Relaxed crystal structures

PtCOI2 (C2/c), relaxed in r2SCAN+rVV10:
{"group": "C2/c", "cell": {"a": 10.662, "b": 8.866, "c": 12.927, "beta": 112.01}, "sites": [["Pt", "8f", 0.178, 0.0882, 0.0782], ["C", "8f", 0.1466, 0.4335, 0.9142], ["O", "8f", 0.0371, 0.4465, 0.9064], ["I", "8f", 0.0706, 0.1232, 0.4256], ["I", "8f", 0.2391, 0.1937, 0.7742]]}

La2MgPtO6 (P21/c), relaxed in r2SCAN+rVV10:
{"group": "P2_1/n", "cell": {"a": 5.577, "b": 5.607, "c": 7.89, "beta": 89.94}, "sites": [["La", "4e", 0.9916, 0.0393, 0.2498], ["Mg", "2c", 0, 0.5, 0], ["Pt", "2b", 0.5, 0, 0], ["O", "4e", 0.7091, 0.2869, 0.0439], ["O", "4e", 0.2129, 0.2101, 0.9561], ["O", "4e", 0.0814, 0.4833, 0.2514]]}

Ba2PtHfO6 (Fm-3m), relaxed in r2SCAN+rVV10:
{"group": "Fm-3m", "cell": {"a": 8.164}, "sites": [["Ba", "8c", 0.25, 0.25, 0.25], ["Hf", "4b", 0.5, 0.5, 0.5], ["Pt", "4a", 0, 0, 0], ["O", "24e", 0.2474, 0, 0]]}

Ba2PtTiO6 (Fm-3m), relaxed in r2SCAN+rVV10:
{"group": "Fm-3m", "cell": {"a": 7.994}, "sites": [["Ba", "8c", 0.25, 0.25, 0.25], ["Ti", "4b", 0.5, 0.5, 0.5], ["Pt", "4a", 0, 0, 0], ["O", "24e", 0.2536, 0, 0]]}

Ca2PtTiO6 (P21/c), relaxed in r2SCAN+rVV10:
{"group": "P2_1/n", "cell": {"a": 5.354, "b": 5.494, "c": 7.64, "beta": 90.27}, "sites": [["Ca", "4e", 0.9875, 0.0533, 0.2512], ["Ti", "2c", 0, 0.5, 0], ["Pt", "2b", 0.5, 0, 0], ["O", "4e", 0.7045, 0.3006, 0.0444], ["O", "4e", 0.1977, 0.2085, 0.9523], ["O", "4e", 0.0897, 0.4753, 0.2462]]}

TlBaPtTaO6 (F-43m), relaxed in r2SCAN:
{"group": "F-43m", "cell": {"a": 8.067}, "sites": [["Ba", "4c", 0.25, 0.25, 0.25], ["Tl", "4d", 0.75, 0.75, 0.75], ["Ta", "4b", 0.5, 0.5, 0.5], ["Pt", "4a", 0, 0, 0], ["O", "24f", 0.2527, 0, 0]]}

Sr2PtGeO6 (Fm-3m), relaxed in r2SCAN:
{"group": "Fm-3m", "cell": {"a": 7.78}, "sites": [["Sr", "8c", 0.25, 0.25, 0.25], ["Ge", "4b", 0.5, 0.5, 0.5], ["Pt", "4a", 0, 0, 0], ["O", "24e", 0.2579, 0, 0]]}

Ba4Pt2HfTiO12 (R-3m), relaxed in r2SCAN+rVV10:
{"group": "R-3m", "cell": {"a": 5.712, "c": 28.007}, "sites": [["Ba", "6c", 0, 0, 0.1231], ["Ba", "6c", 0, 0, 0.3734], ["Ti", "3a", 0, 0, 0], ["Hf", "3b", 0, 0, 0.5], ["Pt", "6c", 0, 0, 0.2514], ["O", "18h", 0.8365, 0.1635, 0.0405], ["O", "18h", 0.5023, 0.4977, 0.1239]]}

Ba2PtZrO6 (Fm-3m), relaxed in r2SCAN+rVV10:
{"group": "Fm-3m", "cell": {"a": 8.189}, "sites": [["Ba", "8c", 0.25, 0.25, 0.25], ["Zr", "4b", 0.5, 0.5, 0.5], ["Pt", "4a", 0, 0, 0], ["O", "24e", 0.2464, 0, 0]]}

Sm3YPt4O14 (R-3m), relaxed in r2SCAN+rVV10:
{"group": "R-3m", "cell": {"a": 7.271, "c": 17.772}, "sites": [["Sm", "9e", 0.5, 0, 0], ["Y", "3b", 0, 0, 0.5], ["Pt", "3a", 0, 0, 0], ["Pt", "9d", 0.5, 0, 0.5], ["O", "18h", 0.1426, 0.8574, 0.1945], ["O", "18h", 0.8586, 0.1414, 0.0543], ["O", "6c", 0, 0, 0.3778]]}

Ba4Pt2HfTiO12 (R3m), relaxed in r2SCAN+rVV10:
{"group": "R3m", "cell": {"a": 5.772, "c": 29.407}, "sites": [["Ba", "3a", 0, 0, 0.1285], ["Ba", "3a", 0, 0, 0.8684], ["Ba", "3a", 0, 0, 0.2806], ["Ba", "3a", 0, 0, 0.711], ["Hf", "3a", 0, 0, -0.0051], ["Pt", "3a", 0, 0, 0.4039], ["Pt", "3a", 0, 0, 0.4964], ["Ti", "3a", 0, 0, 0.5874], ["O", "9b", 0.1698, 0.8302, 0.0318], ["O", "9b", 0.8308, 0.1692, 0.9521], ["O", "9b", 0.1524, 0.8476, 0.4498], ["O", "9b", 0.8457, 0.1543, 0.5397]]}

Ba4Pt2HfTiO12 (P63mc), relaxed in r2SCAN+rVV10:
{"group": "P6_3mc", "cell": {"a": 5.743, "c": 19.158}, "sites": [["Ba", "2a", 0, 0, 0.997], ["Ba", "2b", "1/3", "2/3", 0.2528], ["Ba", "2b", "1/3", "2/3", 0.6302], ["Ba", "2b", "1/3", "2/3", 0.8695], ["Pt", "2a", 0, 0, 0.18], ["Pt", "2a", 0, 0, 0.3218], ["Hf", "2b", "1/3", "2/3", 0.0583], ["Ti", "2b", "1/3", "2/3", 0.4393], ["O", "6c", 0.1655, 0.8345, 0.1208], ["O", "6c", 0.1707, 0.8293, 0.3791], ["O", "6c", 0.8478, 0.1522, 0.2509], ["O", "6c", 0.5049, 0.4951, 0.997]]}

Ba4Pt2HfTiO12 (P-3m1), relaxed in r2SCAN+rVV10:
{"group": "P-3m1", "cell": {"a": 5.745, "c": 19.182}, "sites": [["Ba", "1a", 0, 0, 0], ["Ba", "1b", 0, 0, 0.5], ["Ba", "2d", "1/3", "2/3", 0.2568], ["Ba", "2d", "1/3", "2/3", 0.865], ["Ba", "2d", "1/3", "2/3", 0.6248], ["Pt", "2c", 0, 0, 0.1842], ["Pt", "2c", 0, 0, 0.3259], ["Hf", "2d", "1/3", "2/3", 0.0624], ["Ti", "2d", "1/3", "2/3", 0.4424], ["O", "3e", 0.5, 0, 0], ["O", "3f", 0.5, 0, 0.5], ["O", "6i", 0.1646, 0.8354, 0.1248], ["O", "6i", 0.8479, 0.1521, 0.2553], ["O", "6i", 0.1716, 0.8284, 0.3828]]}
